Relaxed structures: P63/mmc BN(0001) on I4/mmm Ba2ZrO4(001)

10 cells of BN(0001) on 3 of Ba2ZrO4(001), with [1-100] along [010]; the film is strained by +0.3% and −3.5% in the plane and −0.8% along its normal. The learned potential PET-MAD placed the film on the substrate, for up to three pairs of terminations. DFT then relaxed up to 6 Å on each side of the interface, with the rest of the substrate held and the rest of the film rigid, and the same atoms of each slab alone.

The interface (60 B, 18 Ba, 60 N, 36 O and 9 Zr atoms), relaxed in r2SCAN+rVV10:
183
Lattice="4.1816 0 0 0 12.5449 0 0 0 50.4" pbc="T T F"
O 4.17 0.004 6.657
O 4.17 4.186 6.657
O 4.17 8.368 6.657
Ba 2.094 2.093 6.776
Ba 2.094 6.275 6.776
Ba 2.094 10.457 6.776
Zr 4.179 0.002 8.722
O 4.175 2.093 8.727
O 2.086 4.179 8.725
Zr 4.179 4.184 8.722
O 4.175 6.275 8.727
O 2.086 8.36 8.725
Zr 4.179 8.366 8.722
O 4.175 10.457 8.727
O 2.086 12.542 8.725
Ba 2.088 2.091 10.73
Ba 2.088 6.273 10.73
Ba 2.088 10.455 10.73
O 4.176 0.008 10.872
O 4.176 4.19 10.872
O 4.176 8.371 10.872
O 2.091 2.091 13.335
O 2.091 6.272 13.335
O 2.091 10.454 13.335
Ba 0 0 13.471
Ba 0 4.182 13.471
Ba 0 8.363 13.471
O 2.091 0 15.454
O 0 2.091 15.454
Zr 2.091 2.091 15.454
O 2.091 4.182 15.454
O 0 6.272 15.454
Zr 2.091 6.272 15.454
O 2.091 8.363 15.454
O 0 10.454 15.454
Zr 2.091 10.454 15.454
Ba 0 0 17.436
Ba 0 4.182 17.436
Ba 0 8.363 17.436
O 2.091 2.091 17.572
O 2.091 6.272 17.572
O 2.091 10.454 17.572
O 4.179 4.188 20.046
O 4.177 12.538 20.044
O 0.005 8.361 20.055
Ba 2.087 2.091 20.178
Ba 2.088 6.274 20.182
Ba 2.088 10.452 20.181
Zr 4.177 0 22.186
O 4.18 2.09 22.17
O 2.087 4.183 22.183
Zr 4.177 4.181 22.188
O 4.179 6.272 22.196
O 2.091 8.362 22.193
Zr 4.178 8.363 22.198
O 4.179 10.454 22.19
O 2.086 12.543 22.181
Ba 2.098 2.091 24.128
Ba 2.069 6.268 24.136
Ba 2.075 10.461 24.134
O 4.173 0.011 24.253
O 4.178 4.164 24.256
O 0.02 8.365 24.268
B 0.333 0.9 27.318
N 1.019 2.158 27.287
B 0.333 3.416 27.31
B 0.336 5.92 27.331
N 3.108 5.924 27.333
N 1.019 7.175 27.3
B 0.331 8.431 27.273
N 1.019 9.688 27.293
B 0.335 10.943 27.329
N 3.108 10.938 27.338
N 3.107 0.907 27.375
B 2.425 2.16 27.386
N 3.108 3.411 27.381
N 1.02 4.668 27.355
B 2.426 4.665 27.36
B 2.426 7.181 27.363
N 3.109 8.431 27.386
B 2.425 9.681 27.365
N 1.02 12.194 27.364
B 2.426 12.197 27.361
N 0.381 0.923 30.616
B 3.156 0.923 30.615
B 1.065 2.177 30.618
N 2.473 2.178 30.614
N 0.383 3.432 30.616
B 3.157 3.433 30.615
B 1.065 4.687 30.614
N 2.473 4.687 30.614
N 0.383 5.942 30.611
B 3.158 5.941 30.613
B 1.067 7.196 30.611
N 2.474 7.196 30.609
N 0.383 8.45 30.611
B 3.157 8.451 30.608
B 1.066 9.704 30.611
N 2.473 9.705 30.609
N 0.383 10.959 30.612
B 3.157 10.96 30.613
B 1.065 12.214 30.614
N 2.472 12.214 30.614
B 0.303 0.924 33.88
N 3.077 0.924 33.88
N 0.986 2.179 33.88
B 2.394 2.179 33.88
B 0.303 3.433 33.88
N 3.077 3.433 33.88
N 0.986 4.688 33.88
B 2.394 4.688 33.88
B 0.303 5.942 33.88
N 3.077 5.942 33.88
N 0.986 7.197 33.88
B 2.394 7.197 33.88
B 0.303 8.451 33.88
N 3.077 8.451 33.88
N 0.986 9.706 33.88
B 2.394 9.706 33.88
B 0.303 10.96 33.88
N 3.077 10.96 33.88
N 0.986 12.215 33.88
B 2.394 12.215 33.88
N 0.304 0.925 37.093
B 3.078 0.926 37.092
B 0.987 2.18 37.092
N 2.395 2.18 37.093
N 0.304 3.434 37.093
B 3.078 3.435 37.092
B 0.987 4.689 37.092
N 2.395 4.689 37.093
N 0.304 5.943 37.093
B 3.078 5.944 37.092
B 0.987 7.198 37.092
N 2.395 7.198 37.093
N 0.304 8.452 37.093
B 3.078 8.453 37.092
B 0.987 9.707 37.092
N 2.395 9.707 37.093
N 0.304 10.961 37.093
B 3.078 10.962 37.092
B 0.987 12.216 37.092
N 2.395 12.216 37.093
B 0.283 0.909 40.397
N 3.058 0.909 40.398
N 0.967 2.163 40.398
B 2.374 2.163 40.397
B 0.283 3.418 40.397
N 3.058 3.418 40.398
N 0.967 4.672 40.398
B 2.374 4.672 40.397
B 0.283 5.927 40.397
N 3.058 5.927 40.398
N 0.967 7.181 40.398
B 2.374 7.181 40.397
B 0.283 8.436 40.397
N 3.058 8.436 40.398
N 0.967 9.69 40.398
B 2.374 9.69 40.397
B 0.283 10.945 40.397
N 3.058 10.944 40.398
N 0.967 12.199 40.398
B 2.374 12.199 40.397
N 0.33 0.926 43.7
B 3.104 0.926 43.702
B 1.013 2.181 43.702
N 2.421 2.18 43.7
N 0.33 3.435 43.7
B 3.104 3.435 43.702
B 1.013 4.69 43.702
N 2.421 4.69 43.7
N 0.33 5.944 43.7
B 3.104 5.944 43.702
B 1.013 7.199 43.702
N 2.421 7.198 43.7
N 0.33 8.453 43.7
B 3.104 8.453 43.702
B 1.013 9.707 43.702
N 2.421 9.707 43.7
N 0.33 10.962 43.7
B 3.104 10.962 43.702
B 1.013 12.216 43.702
N 2.421 12.216 43.7

The strained slab of P63/mmc BN(0001) alone (60 B and 60 N atoms), relaxed in r2SCAN+rVV10:
120
Lattice="4.1816 0 0 0 12.5449 0 0 0 30.24" pbc="T T F"
B 0.37 0.926 6.904
N 3.145 0.926 6.906
N 1.054 2.18 6.906
B 2.462 2.181 6.904
B 0.37 3.435 6.904
N 3.145 3.435 6.906
N 1.054 4.69 6.906
B 2.462 4.69 6.903
B 0.37 5.944 6.904
N 3.144 5.944 6.906
N 1.054 7.199 6.906
B 2.462 7.199 6.903
B 0.37 8.454 6.904
N 3.144 8.453 6.906
N 1.054 9.708 6.906
B 2.461 9.708 6.904
B 0.37 10.962 6.903
N 3.145 10.963 6.906
N 1.054 12.216 6.906
B 2.461 12.217 6.904
N 0.395 0.942 10.2
B 3.17 0.943 10.201
B 1.079 2.197 10.201
N 2.486 2.197 10.2
N 0.395 3.451 10.2
B 3.17 3.451 10.201
B 1.078 4.706 10.201
N 2.486 4.706 10.2
N 0.395 5.961 10.2
B 3.169 5.961 10.2
B 1.078 7.215 10.2
N 2.486 7.215 10.2
N 0.395 8.469 10.2
B 3.169 8.47 10.201
B 1.079 9.724 10.201
N 2.486 9.724 10.2
N 0.395 10.978 10.2
B 3.169 10.978 10.201
B 1.079 12.233 10.201
N 2.486 12.233 10.2
B 0.384 0.948 13.515
N 3.158 0.947 13.514
N 1.067 2.202 13.514
B 2.475 2.202 13.515
B 0.384 3.457 13.515
N 3.158 3.456 13.514
N 1.067 4.711 13.514
B 2.475 4.711 13.515
B 0.384 5.965 13.515
N 3.158 5.965 13.514
N 1.067 7.22 13.514
B 2.475 7.22 13.515
B 0.384 8.475 13.515
N 3.158 8.474 13.514
N 1.067 9.729 13.514
B 2.475 9.729 13.515
B 0.384 10.983 13.515
N 3.158 10.983 13.514
N 1.067 12.238 13.514
B 2.475 12.238 13.515
N 0.385 0.949 16.727
B 3.159 0.949 16.727
B 1.068 2.203 16.727
N 2.476 2.203 16.727
N 0.385 3.458 16.727
B 3.159 3.458 16.727
B 1.068 4.712 16.727
N 2.476 4.712 16.727
N 0.385 5.967 16.727
B 3.159 5.967 16.727
B 1.068 7.221 16.727
N 2.476 7.221 16.727
N 0.385 8.476 16.727
B 3.159 8.476 16.727
B 1.068 9.73 16.727
N 2.476 9.73 16.727
N 0.385 10.985 16.727
B 3.159 10.985 16.727
B 1.068 12.239 16.727
N 2.476 12.239 16.727
B 0.364 0.932 20.032
N 3.139 0.932 20.033
N 1.048 2.186 20.033
B 2.455 2.186 20.032
B 0.364 3.441 20.032
N 3.139 3.441 20.033
N 1.048 4.695 20.033
B 2.455 4.695 20.032
B 0.364 5.95 20.032
N 3.139 5.95 20.033
N 1.048 7.204 20.033
B 2.455 7.204 20.032
B 0.364 8.459 20.032
N 3.139 8.459 20.033
N 1.048 9.713 20.033
B 2.455 9.713 20.032
B 0.364 10.968 20.032
N 3.139 10.968 20.033
N 1.048 12.222 20.033
B 2.455 12.222 20.032
N 0.411 0.949 23.335
B 3.185 0.949 23.337
B 1.094 2.204 23.337
N 2.502 2.204 23.335
N 0.411 3.458 23.335
B 3.185 3.458 23.337
B 1.094 4.713 23.337
N 2.502 4.713 23.335
N 0.411 5.967 23.335
B 3.185 5.967 23.337
B 1.094 7.222 23.337
N 2.502 7.222 23.335
N 0.411 8.476 23.335
B 3.185 8.476 23.337
B 1.094 9.731 23.337
N 2.502 9.73 23.335
N 0.411 10.985 23.335
B 3.185 10.985 23.337
B 1.094 12.24 23.337
N 2.502 12.24 23.335
